Relaxed structures: I4/mmm Dy2O2Te(101) on P63/mmc GaSe(0001)

2 cells of Dy2O2Te(101) on 4 of GaSe(0001), with [010] along [11-20]; the film is strained by +0.4% and −3.6% in the plane and +0.7% along its normal. The learned potential PET-MAD placed the film on the substrate, for up to three pairs of terminations. DFT then relaxed up to 6 Å on each side of the interface, with the rest of the substrate held and the rest of the film rigid, and the same atoms of each slab alone.

The interface (24 Dy, 24 Ga, 24 O, 24 Se and 12 Te atoms), relaxed in r2SCAN+rVV10:
108
Lattice="3.7575 0 0 0 13.0163 0 0 0 57.6" pbc="T T F"
Se 3.757 2.173 6.522
Se 1.878 5.427 6.522
Se 3.757 8.681 6.522
Se 1.878 11.935 6.522
Ga 1.877 1.087 7.685
Ga 3.755 4.341 7.685
Ga 1.877 7.596 7.685
Ga 3.755 10.85 7.685
Ga 1.88 1.084 10.126
Ga 0.001 4.339 10.126
Ga 1.88 7.593 10.126
Ga 0.001 10.847 10.126
Se 0 2.169 11.287
Se 1.879 5.423 11.287
Se 0 8.678 11.287
Se 1.879 11.932 11.287
Se 1.879 1.085 14.547
Se 0 4.339 14.547
Se 1.879 7.593 14.547
Se 0 10.847 14.547
Ga 0 2.169 15.706
Ga 1.879 5.423 15.706
Ga 0 8.678 15.706
Ga 1.879 11.932 15.706
Ga 0 2.169 18.139
Ga 1.879 5.423 18.139
Ga 0 8.678 18.139
Ga 1.879 11.932 18.139
Se 1.879 1.085 19.299
Se 0 4.339 19.299
Se 1.879 7.593 19.299
Se 0 10.847 19.299
Se 0 2.169 22.559
Se 1.879 5.423 22.559
Se 0 8.678 22.559
Se 1.879 11.932 22.559
Ga 1.876 1.092 23.727
Ga 0.005 4.334 23.704
Ga 1.881 7.6 23.727
Ga 3.753 10.841 23.704
Ga 0.012 4.275 26.13
Ga 3.751 10.775 26.129
Ga 1.868 1.154 26.169
Ga 1.894 7.654 26.167
Se 1.898 5.43 27.249
Se 1.866 11.936 27.235
Se 3.743 2.17 27.391
Se 0.019 8.671 27.387
O 1.055 3.763 30.249
Dy 2.933 4.81 30.223
Dy 1.071 11.329 30.234
O 2.949 10.283 30.25
Te 2.949 0.618 31.244
Te 1.055 7.123 31.237
O 2.936 4.122 32.22
O 1.068 10.626 32.227
Dy 1.058 3.021 32.415
Dy 2.947 9.528 32.416
Dy 2.939 5.722 33.779
Dy 1.066 12.23 33.782
O 1.06 4.592 34.074
O 2.945 11.099 34.075
Te 2.94 1.673 35.002
Te 1.065 8.18 35.001
O 2.942 5.231 35.936
O 1.063 11.739 35.936
Dy 1.063 4.147 36.276
Dy 2.942 10.656 36.276
Dy 1.063 0.341 37.485
Dy 2.942 6.85 37.485
O 1.063 5.767 37.825
O 2.942 12.275 37.825
Te 2.944 2.834 38.755
Te 1.065 9.342 38.755
O 2.942 6.407 39.681
O 1.063 12.916 39.681
Dy 1.063 5.324 40.022
Dy 2.942 11.832 40.022
Dy 1.063 1.518 41.231
Dy 2.942 8.026 41.231
O 2.942 0.435 41.571
O 1.063 6.943 41.571
Te 2.944 4.01 42.501
Te 1.065 10.518 42.501
O 1.063 1.076 43.427
O 2.942 7.584 43.427
Dy 1.063 6.5 43.768
Dy 2.942 13.008 43.768
Dy 1.063 2.694 44.977
Dy 2.942 9.202 44.977
O 2.942 1.611 45.317
O 1.063 8.119 45.317
Te 2.944 5.186 46.247
Te 1.065 11.695 46.247
O 1.064 2.263 47.179
O 2.942 8.771 47.179
Dy 2.942 1.124 47.471
Dy 1.063 7.632 47.471
Dy 1.064 3.844 48.807
Dy 2.943 10.352 48.807
O 2.943 2.748 49.032
O 1.064 9.257 49.032
Te 2.943 6.236 49.983
Te 1.064 12.744 49.983
Dy 2.943 2.048 51.015
O 1.064 3.075 51.045
Dy 1.064 8.556 51.015
O 2.943 9.583 51.045

The strained slab of I4/mmm Dy2O2Te(101) alone (24 Dy, 24 O and 12 Te atoms), relaxed in r2SCAN+rVV10:
60
Lattice="3.7575 0 0 0 13.0163 0 0 0 34.56" pbc="T T F"
O 1.067 3.801 6.881
Dy 2.945 4.834 6.904
O 2.946 10.307 6.881
Dy 1.067 11.341 6.904
Te 2.946 0.622 7.907
Te 1.067 7.131 7.908
O 2.945 4.129 8.869
O 1.067 10.636 8.87
Dy 1.067 3.026 9.07
Dy 2.945 9.533 9.071
Dy 2.945 5.736 10.435
Dy 1.066 12.245 10.435
O 1.066 4.598 10.723
O 2.945 11.107 10.723
Te 2.944 1.686 11.648
Te 1.065 8.195 11.648
O 2.945 5.243 12.589
O 1.066 11.751 12.589
Dy 1.067 4.159 12.93
Dy 2.945 10.667 12.93
Dy 1.067 0.353 14.139
Dy 2.945 6.861 14.139
O 1.066 5.778 14.478
O 2.945 12.287 14.478
Te 2.947 2.846 15.409
Te 1.068 9.354 15.409
O 2.945 6.419 16.335
O 1.066 12.927 16.335
Dy 1.067 5.335 16.675
Dy 2.945 11.844 16.675
Dy 1.067 1.529 17.884
Dy 2.945 8.038 17.884
O 2.945 0.446 18.224
O 1.066 6.955 18.224
Te 2.947 4.022 19.154
Te 1.068 10.53 19.154
O 1.066 1.087 20.081
O 2.945 7.595 20.081
Dy 2.945 0.003 20.421
Dy 1.067 6.512 20.421
Dy 1.067 2.706 21.63
Dy 2.945 9.214 21.63
O 2.945 1.623 21.97
O 1.066 8.131 21.97
Te 2.947 5.198 22.9
Te 1.068 11.706 22.9
O 1.067 2.274 23.832
O 2.945 8.783 23.832
Dy 2.945 1.135 24.124
Dy 1.066 7.644 24.124
Dy 1.067 3.856 25.46
Dy 2.946 10.364 25.46
O 2.946 2.76 25.685
O 1.067 9.268 25.685
Te 2.946 6.247 26.636
Te 1.067 12.755 26.636
Dy 2.946 2.059 27.668
O 1.067 3.087 27.699
Dy 1.067 8.568 27.668
O 2.946 9.595 27.699
